Relaxed point defects in Ti5Ge3 (P63/mcm)

Each is one defect in a periodic cell, named by the atoms that it adds and removes. Nearby atoms may have rearranged, and its site needn't be the most stable one. Unless it was free, the lattice is the bulk crystal's, which may come from another functional.

One interstitial He atom (Ge6HeTi10, net moment 0.2 μB), relaxed in r2SCAN with the lattice free:
17
Lattice="-0.0001 0 -5.2546 -3.7878 -6.5606 -0.0001 -3.7878 6.5606 -0.0001" pbc="T T T"
Ti -4.749 -4.893 -4.084
Ge -6.104 -2.546 -4.084
Ti -5.647 -0.001 -4.084
Ge -2.938 -0.001 -4.084
Ge -6.104 2.545 -4.084
Ti -4.749 4.892 -4.084
Ti -3.786 -2.187 -2.771
Ti -3.786 2.186 -2.771
Ge -5.246 -4.032 -1.457
Ti -6.575 -1.731 -1.457
He -7.574 -0.001 -1.457
Ge -4.653 -0.001 -1.457
Ti -1.996 -0.001 -1.457
Ti -6.575 1.729 -1.457
Ge -5.246 4.03 -1.457
Ti -3.786 -2.188 -0.143
Ti -3.786 2.186 -0.143
